Relaxed point defects in SrCaLaBiO6 (Pc)

Each is one defect in a periodic cell, named by the atoms that it adds and removes. Nearby atoms may have rearranged, and its site needn't be the most stable one. Unless it was free, the lattice is the bulk crystal's, which may come from another functional.

One O vacancy (Bi8Ca8La8O47Sr8, charge +2), loosely relaxed in r2SCAN:
79
Lattice="-11.696 0 0.0186 -5.8469 6.0679 -8.3902 -5.8469 -6.0679 -8.3902" pbc="T T T"
O -13.568 -0.295 -15.173
O -19.34 -0.267 -15.136
Ca -11.683 -1.448 -14.641
Bi -20.377 1.512 -14.65
Bi -14.536 1.507 -14.643
O -16.296 0.416 -14.214
O -10.396 0.364 -14.24
La -11.492 1.794 -12.708
Sr -20.42 -1.226 -12.558
Sr -14.666 -1.232 -12.579
O -13.823 1.245 -12.638
O -19.724 1.276 -12.649
La -17.406 1.842 -12.608
O -18.016 -1.845 -12.473
O -12.252 -1.776 -12.454
O -9.975 -2.681 -10.959
O -16.465 0.266 -11.019
O -10.672 0.338 -10.96
O -10.066 3.325 -10.912
O -15.775 -2.721 -10.85
O -15.814 3.343 -10.843
Bi -17.462 -1.516 -10.458
Bi -11.631 -1.489 -10.457
Ca -14.657 1.415 -10.482
Ca -8.711 1.471 -10.461
O -7.504 -0.411 -10.004
O -18.614 -3.205 -9.928
O -12.774 -3.188 -9.892
O -13.317 -0.333 -9.885
O -6.954 2.871 -9.923
O -10.902 4.833 -8.552
O -10.869 -1.295 -8.47
O -16.758 -1.247 -8.464
Sr -5.852 -4.818 -8.392
La -14.456 -1.888 -8.392
La -8.571 -1.87 -8.397
Sr -5.853 1.226 -8.373
La -8.544 4.195 -8.392
O -16.907 4.838 -8.442
Sr -11.633 -4.761 -8.279
O -15.099 -4.306 -8.267
O -9.232 -4.229 -8.274
O -9.255 1.841 -8.257
O -15.091 1.897 -8.317
Sr -11.606 1.095 -8.245
La -14.66 4.309 -8.189
O -13.525 -0.299 -6.785
O -7.685 -0.299 -6.796
O -12.865 2.723 -6.833
O -12.865 -3.356 -6.656
O -6.979 -3.397 -6.638
O -6.989 2.677 -6.642
Ca -11.599 -1.511 -6.267
Ca -5.772 -1.471 -6.262
Bi -14.514 1.516 -6.311
Bi -8.682 1.485 -6.252
Ca -11.602 4.556 -6.305
O -15.64 3.289 -5.852
O -10.465 0.424 -5.832
O -4.583 0.457 -5.847
O -15.694 -2.855 -5.746
O -9.851 -2.884 -5.723
O -9.83 3.182 -5.724
O -7.954 1.207 -4.266
O -13.813 1.3 -4.322
La -5.677 1.975 -4.308
Sr -14.548 -1.216 -4.221
Sr -8.841 -1.244 -4.151
La -11.493 1.866 -4.172
O -12.187 -1.85 -4.082
O -6.467 -1.966 -3.98
O -4.769 0.387 -2.717
O -10.594 0.259 -2.589
Bi -5.688 -1.328 -2.152
Bi -11.651 -1.513 -2.079
Ca -8.656 1.452 -2.071
Ca -2.84 1.525 -2.118
O -1.723 -0.429 -1.681
O -7.579 -0.678 -1.597

One O vacancy (Bi8Ca8La8O47Sr8, charge +1, atomic moments summing to 0.8 μB), loosely relaxed in r2SCAN:
79
Lattice="-11.696 0 0.0186 -5.8469 6.0679 -8.3902 -5.8469 -6.0679 -8.3902" pbc="T T T"
O -13.559 -0.29 -15.166
O -19.337 -0.271 -15.137
Ca -17.431 -1.499 -14.687
Bi -20.369 1.51 -14.654
Ca -11.677 -1.459 -14.631
Bi -14.529 1.511 -14.635
O -16.278 0.425 -14.16
O -10.395 0.373 -14.235
O -19.707 1.253 -12.658
La -11.459 1.857 -12.696
Sr -20.432 -1.233 -12.553
Sr -14.656 -1.226 -12.574
O -13.796 1.255 -12.636
La -17.4 1.857 -12.596
O -18.029 -1.844 -12.471
O -12.254 -1.816 -12.449
O -16.458 0.266 -11.014
O -10.668 0.33 -10.962
O -9.947 3.302 -10.986
O -15.786 -2.712 -10.859
O -9.983 -2.699 -10.944
O -15.813 3.344 -10.872
Bi -17.469 -1.517 -10.46
Bi -11.635 -1.489 -10.46
Ca -14.647 1.424 -10.486
Ca -8.697 1.475 -10.467
O -7.507 -0.421 -10.004
O -18.628 -3.216 -9.944
O -12.785 -3.177 -9.883
O -13.324 -0.333 -9.891
O -18.61 2.849 -9.921
O -10.872 -1.286 -8.472
O -16.754 -1.244 -8.476
Sr -5.857 -4.826 -8.404
La -14.456 -1.886 -8.379
La -8.575 -1.883 -8.397
Sr -5.848 1.226 -8.363
La -8.557 4.203 -8.396
O -16.902 4.836 -8.447
O -10.795 4.894 -8.445
Sr -11.644 -4.806 -8.32
O -15.113 -4.291 -8.264
O -9.251 -4.228 -8.265
Sr -11.614 1.105 -8.258
O -9.265 1.843 -8.259
O -15.092 1.905 -8.322
La -14.643 4.334 -8.218
O -13.515 -0.28 -6.8
O -7.689 -0.289 -6.815
O -12.861 2.73 -6.826
O -12.847 -3.371 -6.67
O -6.988 -3.392 -6.694
O -6.986 2.67 -6.64
Ca -11.599 -1.511 -6.263
Ca -5.779 -1.471 -6.275
Bi -14.517 1.528 -6.315
Bi -8.686 1.493 -6.256
O -4.583 0.457 -5.86
O -15.667 -2.839 -5.782
O -10.469 0.429 -5.835
O -15.648 3.277 -5.826
O -9.833 -2.867 -5.718
O -9.831 3.181 -5.7
O -7.967 1.213 -4.271
O -13.836 1.308 -4.316
La -5.676 1.913 -4.267
Sr -14.599 -1.21 -4.191
La -11.512 1.866 -4.176
O -6.44 -1.943 -4.1
O -12.212 -1.841 -4.086
Sr -8.794 -1.234 -4.139
O -4.821 0.297 -2.667
O -10.627 0.279 -2.589
Bi -11.649 -1.513 -2.088
Bi -5.756 -1.477 -2.08
Ca -8.674 1.465 -2.072
Ca -2.878 1.491 -2.107
O -1.715 -0.427 -1.677
O -7.684 -0.567 -1.57

One Sr vacancy (Bi8Ca8La8O48Sr7, charge -2), loosely relaxed in r2SCAN:
79
Lattice="-11.696 0 0.0186 -5.8469 6.0679 -8.3902 -5.8469 -6.0679 -8.3902" pbc="T T T"
O -19.391 -0.328 -15.174
O -13.712 -0.419 -15.073
Ca -17.452 -1.475 -14.676
Ca -11.628 -1.361 -14.743
Bi -14.543 1.488 -14.682
Bi -20.398 1.482 -14.639
O -16.309 0.428 -14.171
O -10.338 0.341 -13.996
O -19.654 1.236 -12.651
O -13.81 1.235 -12.672
Sr -20.45 -1.243 -12.559
Sr -14.618 -1.217 -12.605
La -17.368 1.894 -12.588
La -11.529 1.881 -12.602
O -18.024 -1.8 -12.484
O -12.198 -1.796 -12.489
O -16.429 0.278 -11.005
O -10.63 0.314 -10.952
O -15.793 -2.696 -10.902
O -9.962 -2.72 -10.931
O -15.795 3.353 -10.919
O -9.966 3.358 -10.905
Bi -17.463 -1.492 -10.457
Bi -11.616 -1.502 -10.474
Ca -14.533 1.484 -10.486
Ca -8.684 1.489 -10.485
O -12.773 -3.199 -9.96
O -7.016 -3.091 -10.02
O -18.59 2.841 -9.956
O -13.345 -0.404 -9.949
O -7.471 -0.341 -9.946
O -12.758 2.873 -9.927
O -10.874 -1.27 -8.488
O -16.718 -1.186 -8.478
O -16.74 4.669 -8.496
O -10.894 4.834 -8.491
Sr -11.762 -4.833 -8.359
La -14.463 -1.899 -8.394
La -8.537 -1.906 -8.398
Sr -11.687 1.204 -8.381
Sr -17.524 1.267 -8.376
La -14.454 4.19 -8.394
La -8.582 4.202 -8.435
O -14.926 -4.23 -8.253
O -9.344 -4.244 -8.273
O -15.098 1.808 -8.274
O -9.29 1.863 -8.277
O -13.54 -0.304 -6.79
O -7.666 -0.266 -6.817
O -12.852 2.683 -6.691
O -7.012 2.719 -6.699
O -12.835 -3.393 -6.6
O -7.131 -3.264 -6.608
Ca -11.61 -1.498 -6.28
Ca -5.75 -1.513 -6.316
Bi -14.541 1.497 -6.264
Bi -8.685 1.511 -6.278
O -10.433 0.415 -5.829
O -4.581 0.407 -5.78
O -15.693 3.214 -5.761
O -9.876 -2.888 -5.72
O -3.993 -2.877 -5.716
O -9.864 3.18 -5.712
O -13.82 1.27 -4.276
O -7.978 1.259 -4.284
Sr -8.776 -1.246 -4.217
Sr -2.906 -1.216 -4.156
La -11.514 1.887 -4.201
La -5.674 1.907 -4.216
O -12.209 -1.831 -4.084
O -6.355 -1.809 -4.081
O -10.552 0.203 -2.775
O -4.765 0.31 -2.617
Bi -11.616 -1.477 -2.076
Bi -5.773 -1.48 -2.087
Ca -8.774 1.458 -2.045
Ca -2.782 1.469 -2.031
O -1.785 -0.545 -1.767
O -7.512 -0.401 -1.576

One Sr vacancy (Bi8Ca8La8O48Sr7, charge -1, atomic moments summing to 0.8 μB), loosely relaxed in r2SCAN:
79
Lattice="-11.696 0 0.0186 -5.8469 6.0679 -8.3902 -5.8469 -6.0679 -8.3902" pbc="T T T"
O -19.4 -0.338 -15.156
O -13.718 -0.425 -15.091
Ca -11.624 -1.355 -14.757
Ca -17.464 -1.484 -14.651
Bi -14.577 1.449 -14.705
Bi -20.39 1.485 -14.633
O -16.334 0.43 -14.158
O -10.347 0.357 -14.002
O -13.797 1.257 -12.721
Sr -14.594 -1.228 -12.599
Sr -8.792 -1.232 -12.599
O -19.654 1.23 -12.64
La -17.387 1.928 -12.586
La -11.494 1.872 -12.567
O -12.172 -1.791 -12.499
O -18.081 -1.861 -12.42
O -16.428 0.294 -11.038
O -15.805 -2.693 -10.893
O -9.942 -2.717 -10.917
O -10.608 0.301 -10.941
O -15.803 3.349 -10.938
O -9.964 3.349 -10.895
Bi -11.616 -1.504 -10.481
Ca -14.529 1.495 -10.505
Ca -8.668 1.477 -10.478
Bi -17.425 -1.452 -10.446
O -12.77 -3.196 -9.971
O -13.351 -0.403 -9.988
O -18.584 2.835 -9.965
O -12.754 2.864 -9.952
O -6.999 -3.098 -9.938
O -7.471 -0.385 -9.938
O -10.925 -1.265 -8.482
O -16.696 -1.167 -8.482
O -16.731 4.656 -8.499
O -10.916 4.82 -8.483
Sr -11.797 -4.844 -8.356
La -14.432 -1.891 -8.395
La -8.619 -1.857 -8.361
Sr -11.693 1.216 -8.388
Sr -17.503 1.298 -8.354
La -14.447 4.188 -8.389
La -8.601 4.185 -8.447
O -9.369 -4.244 -8.277
O -15.073 1.805 -8.283
O -9.283 1.84 -8.273
O -14.885 -4.219 -8.249
O -13.537 -0.303 -6.783
O -7.657 -0.266 -6.806
O -7.162 -3.245 -6.703
O -12.841 2.675 -6.675
O -7.016 2.728 -6.691
O -12.811 -3.404 -6.566
Ca -11.62 -1.488 -6.275
Ca -5.729 -1.494 -6.315
Bi -14.537 1.498 -6.263
Bi -8.68 1.515 -6.272
O -9.811 -2.855 -5.768
O -10.415 0.399 -5.83
O -4.581 0.414 -5.791
O -15.697 3.213 -5.778
O -3.996 -2.882 -5.715
O -9.872 3.179 -5.702
O -13.827 1.271 -4.266
O -7.977 1.275 -4.278
Sr -8.772 -1.22 -4.192
Sr -2.906 -1.22 -4.156
La -11.507 1.844 -4.222
La -5.672 1.908 -4.227
O -12.199 -1.809 -4.084
O -6.352 -1.823 -4.101
O -10.554 0.21 -2.76
O -4.769 0.295 -2.628
Bi -11.616 -1.474 -2.07
Bi -5.776 -1.487 -2.091
Ca -8.771 1.461 -2.042
Ca -2.819 1.45 -2.028
O -1.785 -0.544 -1.756
O -7.516 -0.41 -1.591

One Ca vacancy (Bi8Ca7La8O48Sr8, charge -2), loosely relaxed in r2SCAN:
79
Lattice="-11.696 0 0.0186 -5.8469 6.0679 -8.3902 -5.8469 -6.0679 -8.3902" pbc="T T T"
O -19.429 -0.311 -15.26
O -13.499 -0.251 -15.314
Ca -17.482 -1.478 -14.667
Ca -11.615 -1.486 -14.679
Bi -20.392 1.487 -14.645
O -16.287 0.412 -14.131
O -10.438 0.405 -14.109
O -13.804 1.265 -12.787
O -19.573 1.243 -12.68
Sr -8.795 -1.194 -12.583
O -18.108 -1.876 -12.461
O -12.229 -1.824 -12.484
La -17.215 1.896 -12.453
La -11.618 1.862 -12.498
Sr -14.634 -1.036 -12.348
O -10.605 0.288 -10.982
O -15.817 -2.694 -10.863
O -9.934 -2.693 -10.915
O -16.567 0.252 -10.946
O -9.844 3.439 -10.842
O -15.779 3.476 -10.83
Bi -17.523 -1.524 -10.452
Bi -11.618 -1.532 -10.476
Ca -8.683 1.491 -10.491
O -12.735 -3.274 -9.991
O -13.344 -0.483 -10.009
O -7.579 -0.438 -9.99
O -12.646 2.902 -9.984
O -6.941 -3.22 -9.911
O -18.592 2.858 -9.941
La -14.455 4.018 -8.62
O -16.786 -1.27 -8.46
O -10.921 -1.282 -8.472
Sr -17.425 1.226 -8.464
Sr -11.858 1.163 -8.482
O -16.752 4.823 -8.461
O -10.865 4.893 -8.465
Sr -11.76 -4.847 -8.359
Sr -5.839 -4.84 -8.371
La -8.612 -1.857 -8.369
La -14.464 -1.831 -8.417
La -8.598 4.173 -8.409
O -15.157 -4.201 -8.258
O -9.366 -4.223 -8.291
O -9.368 1.822 -8.276
O -15.099 1.798 -8.193
O -12.928 -3.321 -6.759
O -7.083 -3.309 -6.799
O -13.545 -0.308 -6.782
O -7.692 -0.285 -6.795
O -7.006 2.672 -6.765
O -12.819 2.655 -6.675
Bi -8.71 -4.575 -6.321
Ca -11.623 -1.499 -6.267
Ca -5.763 -1.496 -6.285
Bi -8.705 1.514 -6.292
Bi -14.533 1.506 -6.223
O -10.409 0.381 -5.752
O -9.834 -2.857 -5.73
O -4.019 -2.905 -5.694
O -4.554 0.369 -5.735
O -9.798 3.244 -5.701
O -4.025 3.167 -5.65
O -13.781 1.224 -4.257
O -7.993 1.233 -4.298
Sr -8.721 -1.251 -4.174
Sr -14.615 -1.232 -4.197
La -11.487 1.885 -4.226
La -5.706 1.87 -4.214
O -12.204 -1.814 -4.066
O -6.305 -1.808 -4.085
O -4.741 0.317 -2.633
O -10.656 0.36 -2.565
Bi -11.63 -1.458 -2.064
Bi -5.714 -1.465 -2.077
Ca -8.706 1.49 -2.076
Ca -2.849 1.494 -2.09
O -7.493 -0.395 -1.648
O -1.681 -0.4 -1.596

One La vacancy (Bi8Ca8La7O48Sr8, charge -3), loosely relaxed in r2SCAN:
79
Lattice="-11.696 0 0.0186 -5.8469 6.0679 -8.3902 -5.8469 -6.0679 -8.3902" pbc="T T T"
O -19.31 -0.265 -15.228
O -13.521 -0.259 -15.207
Ca -17.469 -1.485 -14.665
Ca -11.631 -1.455 -14.626
Bi -20.383 1.509 -14.636
O -10.294 0.292 -14.303
O -16.362 0.447 -14.327
O -19.593 1.26 -12.67
O -14.266 1.277 -12.678
La -17.251 1.849 -12.627
O -12.248 -1.908 -12.461
O -18.097 -1.813 -12.458
Sr -14.609 -1.195 -12.543
Sr -8.851 -1.17 -12.541
O -16.444 0.268 -10.967
O -9.988 -2.785 -10.927
O -15.828 -2.721 -10.938
O -15.794 3.368 -10.919
O -10.444 0.098 -10.831
O -9.745 3.583 -10.68
Ca -8.769 1.526 -10.567
Bi -17.48 -1.501 -10.453
Bi -11.635 -1.531 -10.465
Ca -14.447 1.526 -10.491
Bi -17.471 4.545 -10.458
Bi -11.61 4.525 -10.472
O -18.6 -3.23 -9.97
O -13.364 -0.412 -9.969
O -7.497 -0.383 -9.962
O -12.795 -3.222 -9.932
O -6.917 2.854 -9.904
O -12.795 2.934 -9.758
O -16.764 -1.287 -8.46
O -16.757 4.811 -8.477
O -10.921 4.816 -8.46
Sr -11.71 -4.887 -8.374
La -8.65 -1.855 -8.408
O -10.976 -1.349 -8.426
Sr -11.708 1.168 -8.379
Sr -5.864 1.18 -8.37
La -8.627 4.199 -8.435
Sr -5.842 -4.858 -8.346
O -15.12 -4.283 -8.294
O -9.325 -4.25 -8.303
La -14.457 -1.919 -8.322
O -9.308 1.812 -8.277
O -15.155 1.863 -8.258
La -14.439 4.267 -8.35
O -7.151 -3.269 -6.923
O -7.686 -0.288 -6.789
O -13.5 -0.243 -6.837
O -12.811 -3.422 -6.699
O -7.024 2.696 -6.717
O -12.854 2.673 -6.64
Bi -8.703 -4.538 -6.301
Ca -11.644 -1.5 -6.252
Bi -14.558 1.501 -6.267
Bi -8.702 1.507 -6.281
Ca -5.763 -1.646 -6.204
O -15.427 -2.653 -6.017
O -9.839 -2.791 -5.798
O -10.453 0.423 -5.79
O -4.584 0.376 -5.802
O -9.833 3.22 -5.724
O -4.004 3.185 -5.701
O -13.826 1.201 -4.276
O -8.019 1.261 -4.286
Sr -8.747 -1.231 -4.19
Sr -2.964 -1.23 -4.189
La -5.685 1.797 -4.171
La -11.538 1.887 -4.193
O -12.251 -1.856 -4.055
O -6.338 -1.587 -4.053
O -10.611 0.263 -2.642
O -4.774 0.319 -2.547
Ca -8.708 1.477 -2.079
Ca -2.848 1.475 -2.082
O -7.51 -0.399 -1.57
O -1.611 -0.369 -1.558

One La vacancy (Bi8Ca8La7O48Sr8, charge -2, atomic moments summing to 0.8 μB), loosely relaxed in r2SCAN:
79
Lattice="-11.696 0 0.0186 -5.8469 6.0679 -8.3902 -5.8469 -6.0679 -8.3902" pbc="T T T"
O -19.361 -0.277 -15.192
O -13.52 -0.259 -15.207
Ca -17.471 -1.488 -14.664
Ca -11.647 -1.479 -14.633
Bi -20.349 1.539 -14.621
O -16.378 0.453 -14.342
O -10.28 0.289 -14.244
O -19.582 1.259 -12.67
O -14.289 1.276 -12.68
Sr -14.632 -1.196 -12.553
Sr -8.797 -1.215 -12.559
La -17.217 1.858 -12.625
O -12.263 -1.915 -12.461
O -18.072 -1.818 -12.458
O -16.446 0.268 -10.954
O -9.999 -2.767 -10.932
O -15.824 -2.722 -10.912
O -10.457 0.1 -10.897
O -15.793 3.374 -10.906
O -9.747 3.579 -10.676
Ca -8.728 1.547 -10.563
Bi -11.671 -1.576 -10.474
Bi -17.48 -1.499 -10.453
Ca -14.453 1.521 -10.492
Bi -11.611 4.525 -10.472
Bi -17.469 4.553 -10.456
O -18.616 -3.215 -9.967
O -13.348 -0.414 -9.98
O -7.517 -0.384 -9.976
O -12.812 -3.236 -9.898
O -6.908 2.865 -9.897
O -12.792 2.926 -9.773
O -16.787 -1.293 -8.453
O -10.931 -1.275 -8.484
O -16.75 4.822 -8.46
O -10.935 4.812 -8.458
Sr -11.703 -4.903 -8.376
Sr -5.862 -4.852 -8.37
La -8.595 -1.87 -8.381
Sr -11.713 1.207 -8.355
Sr -5.865 1.18 -8.364
La -14.437 4.234 -8.369
La -8.631 4.202 -8.434
O -15.13 -4.292 -8.259
O -9.326 -4.245 -8.308
La -14.486 -1.901 -8.327
O -15.152 1.846 -8.266
O -9.299 1.803 -8.288
O -7.138 -3.287 -6.912
O -7.674 -0.286 -6.778
O -13.496 -0.246 -6.849
O -12.794 -3.403 -6.713
O -7.028 2.693 -6.711
O -12.873 2.69 -6.646
Bi -8.71 -4.544 -6.303
Ca -11.631 -1.486 -6.268
Bi -14.559 1.496 -6.271
Bi -8.705 1.504 -6.283
Ca -5.764 -1.648 -6.194
O -15.42 -2.656 -5.995
O -9.829 -2.779 -5.819
O -10.459 0.428 -5.802
O -4.579 0.365 -5.809
O -9.839 3.219 -5.738
O -4.016 3.179 -5.709
O -13.826 1.215 -4.28
O -8.035 1.264 -4.28
Sr -8.749 -1.233 -4.188
Sr -2.952 -1.217 -4.172
La -5.699 1.765 -4.193
La -11.531 1.883 -4.195
O -12.234 -1.851 -4.062
O -6.342 -1.581 -4.05
O -10.613 0.268 -2.632
O -4.775 0.32 -2.554
Ca -8.716 1.464 -2.065
Ca -2.853 1.481 -2.086
O -7.509 -0.402 -1.557
O -1.612 -0.365 -1.563

One Bi vacancy (Bi7Ca8La8O48Sr8, charge -5), loosely relaxed in r2SCAN:
79
Lattice="-11.696 0 0.0186 -5.8469 6.0679 -8.3902 -5.8469 -6.0679 -8.3902" pbc="T T T"
O -19.265 -0.6 -15.196
O -13.697 -0.359 -15.2
Ca -11.763 -1.514 -14.658
Bi -14.543 1.519 -14.643
O -10.676 0.326 -14.338
O -16.319 0.453 -14.152
Sr -20.496 -0.945 -12.965
La -11.093 1.867 -12.903
La -17.881 1.811 -12.825
O -13.73 1.257 -12.715
O -12.318 -1.915 -12.466
Sr -14.664 -1.123 -12.514
O -19.951 1.342 -12.46
O -18.124 -1.718 -12.449
O -15.894 -2.759 -11.086
O -10.657 0.276 -11.055
O -9.926 -2.648 -10.981
O -16.454 0.307 -10.964
O -9.903 3.387 -10.846
O -15.693 3.48 -10.777
Ca -14.485 -4.479 -10.567
Bi -11.64 -1.498 -10.465
Ca -14.499 1.534 -10.534
Bi -11.618 4.543 -10.474
Ca -8.724 -4.572 -10.41
Bi -17.452 -1.49 -10.441
Ca -8.766 1.391 -10.353
O -12.587 -3.308 -9.964
O -13.347 -0.406 -9.952
O -18.608 2.818 -9.968
O -18.581 -3.247 -9.945
O -7.442 -0.376 -9.825
O -12.801 2.962 -9.755
O -14.996 -4.396 -8.47
O -10.811 -1.168 -8.493
La -8.58 4.186 -8.48
O -16.935 4.793 -8.465
O -10.835 4.864 -8.503
La -8.572 -1.938 -8.378
O -16.756 -1.34 -8.448
Sr -17.43 1.21 -8.417
Sr -11.849 1.165 -8.39
La -14.53 4.414 -8.361
Sr -17.289 -4.84 -8.259
O -15.001 1.894 -8.268
Sr -11.969 -4.943 -8.171
O -9.386 -4.257 -8.249
O -9.476 1.872 -8.205
La -14.488 -2.374 -7.769
O -7.745 -0.263 -6.86
O -7.082 2.684 -6.894
O -6.993 -3.389 -6.797
O -13.507 -0.294 -6.642
O -12.637 -3.317 -6.529
O -12.673 2.498 -6.454
Ca -11.488 -1.447 -6.285
Ca -5.857 -1.402 -6.255
Bi -14.528 1.515 -6.259
Bi -8.704 1.519 -6.268
Ca -11.533 4.508 -6.3
O -9.624 -2.695 -5.853
O -4.666 0.516 -5.906
O -15.732 -2.584 -5.824
O -15.694 3.242 -5.827
O -10.364 0.419 -5.607
O -9.774 3.212 -5.631
O -7.819 1.221 -4.352
O -13.977 1.281 -4.216
O -6.398 -1.867 -4.063
O -12.168 -1.812 -4.092
Sr -14.59 -1.222 -4.141
Sr -8.768 -1.182 -4.123
La -11.611 1.918 -4.145
La -5.556 1.911 -4.139
O -4.696 0.212 -2.713
O -10.609 0.284 -2.592
Bi -11.62 -1.524 -2.096
O -1.717 -0.453 -1.724
O -7.464 -0.348 -1.644

One Bi vacancy (Bi7Ca8La8O48Sr8, charge -4, atomic moments summing to 0.8 μB), loosely relaxed in r2SCAN:
79
Lattice="-11.696 0 0.0186 -5.8469 6.0679 -8.3902 -5.8469 -6.0679 -8.3902" pbc="T T T"
O -19.281 -0.465 -15.197
O -13.676 -0.343 -15.23
Ca -11.761 -1.513 -14.655
Bi -14.53 1.52 -14.634
O -10.665 0.319 -14.35
O -16.312 0.451 -14.169
Sr -20.542 -0.983 -12.87
La -17.925 1.788 -12.882
La -11.039 1.883 -12.931
O -13.717 1.232 -12.717
O -12.318 -1.919 -12.457
O -18.111 -1.722 -12.453
Sr -14.663 -1.139 -12.486
O -19.995 1.342 -12.477
O -10.67 0.27 -11.056
O -15.872 -2.788 -10.98
O -9.933 -2.646 -10.978
O -16.461 0.303 -10.979
O -9.899 3.392 -10.851
O -15.662 3.492 -10.736
Bi -11.654 -1.498 -10.457
Ca -14.498 1.513 -10.549
Bi -17.457 4.533 -10.491
Bi -11.62 4.528 -10.479
Ca -8.722 -4.569 -10.423
Bi -17.455 -1.484 -10.436
Ca -8.78 1.404 -10.342
O -12.618 -3.307 -9.958
O -18.619 2.829 -9.956
O -18.579 -3.246 -9.948
O -13.376 -0.441 -9.908
O -7.462 -0.382 -9.853
O -12.814 2.948 -9.759
O -10.815 -1.168 -8.495
La -8.58 4.2 -8.486
O -16.899 4.779 -8.471
O -10.85 4.857 -8.5
O -14.909 -4.532 -8.372
La -8.575 -1.939 -8.376
O -16.747 -1.332 -8.449
Sr -17.461 1.214 -8.416
Sr -11.851 1.176 -8.38
La -14.528 4.317 -8.393
Sr -17.347 -4.873 -8.259
O -9.357 -4.259 -8.255
O -15.028 1.863 -8.276
Sr -11.866 -4.907 -8.222
O -9.488 1.897 -8.197
La -14.452 -2.269 -7.798
O -7.751 -0.249 -6.866
O -7.093 2.693 -6.875
O -6.98 -3.394 -6.801
O -13.491 -0.278 -6.653
O -12.655 -3.29 -6.595
O -12.753 2.598 -6.515
Ca -11.472 -1.444 -6.28
Ca -5.859 -1.404 -6.259
Bi -14.543 1.523 -6.258
Bi -8.718 1.531 -6.265
Ca -11.53 4.532 -6.298
O -9.619 -2.7 -5.859
O -15.693 -2.554 -5.877
O -4.661 0.511 -5.895
O -15.701 3.246 -5.822
O -10.39 0.44 -5.618
O -9.806 3.217 -5.595
O -7.837 1.211 -4.343
O -13.955 1.283 -4.23
O -6.39 -1.863 -4.067
O -12.157 -1.84 -4.095
Sr -14.591 -1.221 -4.149
Sr -8.761 -1.205 -4.128
La -11.605 1.92 -4.131
La -5.568 1.905 -4.139
O -4.707 0.223 -2.685
O -10.602 0.291 -2.581
Ca -8.613 1.538 -2.19
O -1.688 -0.433 -1.72
O -7.468 -0.37 -1.623

One interstitial O atom (Bi8Ca8La8O49Sr8, charge -2), loosely relaxed in r2SCAN:
81
Lattice="-11.696 0 0.0186 -5.8469 6.0679 -8.3902 -5.8469 -6.0679 -8.3902" pbc="T T T"
O -13.395 -0.277 -15.273
O -20.037 -0.755 -15.009
Ca -11.502 -1.471 -14.709
Ca -17.582 -1.321 -14.685
O -18.161 0.869 -14.681
Bi -20.272 1.419 -14.733
Bi -14.467 1.437 -14.612
O -10.556 0.557 -14.284
O -15.89 0.139 -13.867
O -13.634 1.284 -12.659
La -17.427 1.677 -12.68
Sr -8.841 -1.209 -12.584
O -19.882 1.323 -12.621
La -11.356 1.907 -12.622
O -18.108 -1.754 -12.454
O -12.06 -1.795 -12.509
Sr -14.497 -1.327 -12.53
O -10.564 0.284 -10.968
O -15.828 -2.712 -10.912
O -16.463 0.301 -10.885
O -9.9 3.425 -10.882
O -9.919 -2.729 -10.806
O -15.698 3.428 -10.848
Bi -17.489 -1.502 -10.461
Bi -11.588 -1.486 -10.478
Ca -14.49 1.497 -10.527
Ca -8.681 1.503 -10.441
O -12.803 -3.186 -10.141
O -13.319 -0.389 -9.988
O -7.526 -0.407 -9.968
O -18.605 -3.22 -9.926
O -18.588 2.845 -9.89
O -12.705 2.872 -9.902
Sr -11.627 -4.628 -8.519
O -16.845 -1.288 -8.452
O -10.883 -1.313 -8.478
La -14.497 4.181 -8.513
O -16.796 4.818 -8.529
O -10.877 4.907 -8.469
La -14.501 -1.853 -8.407
La -8.561 -1.936 -8.402
Sr -17.519 1.207 -8.367
La -8.575 4.243 -8.385
Sr -5.819 -4.848 -8.314
O -15.099 -4.359 -8.335
Sr -11.71 1.2 -8.338
O -15.117 1.826 -8.267
O -9.315 1.872 -8.274
O -9.216 -4.318 -8.248
O -13.169 -2.96 -6.978
O -7.706 -0.289 -6.808
O -13.496 -0.224 -6.84
O -7.067 -3.306 -6.728
O -7.017 2.71 -6.705
O -12.784 2.641 -6.59
Ca -11.63 -1.515 -6.288
Ca -5.761 -1.494 -6.269
Bi -14.523 1.499 -6.25
Bi -8.704 1.514 -6.294
O -15.691 -2.884 -5.804
O -10.432 0.389 -5.822
O -4.549 0.356 -5.789
O -9.881 -2.976 -5.74
O -9.851 3.204 -5.73
O -4.061 3.066 -5.615
Sr -14.588 -1.293 -4.251
Sr -8.779 -1.255 -4.252
O -13.78 1.184 -4.27
O -7.997 1.248 -4.31
La -11.522 1.926 -4.279
La -5.685 1.848 -4.201
O -12.205 -1.966 -4.104
O -6.347 -1.773 -4.057
O -10.623 0.244 -2.723
O -4.752 0.326 -2.603
Bi -11.62 -1.538 -2.129
Bi -5.745 -1.472 -2.056
Ca -2.798 1.447 -2.11
Ca -8.733 1.457 -2.12
O -1.665 -0.454 -1.653
O -7.46 -0.35 -1.569
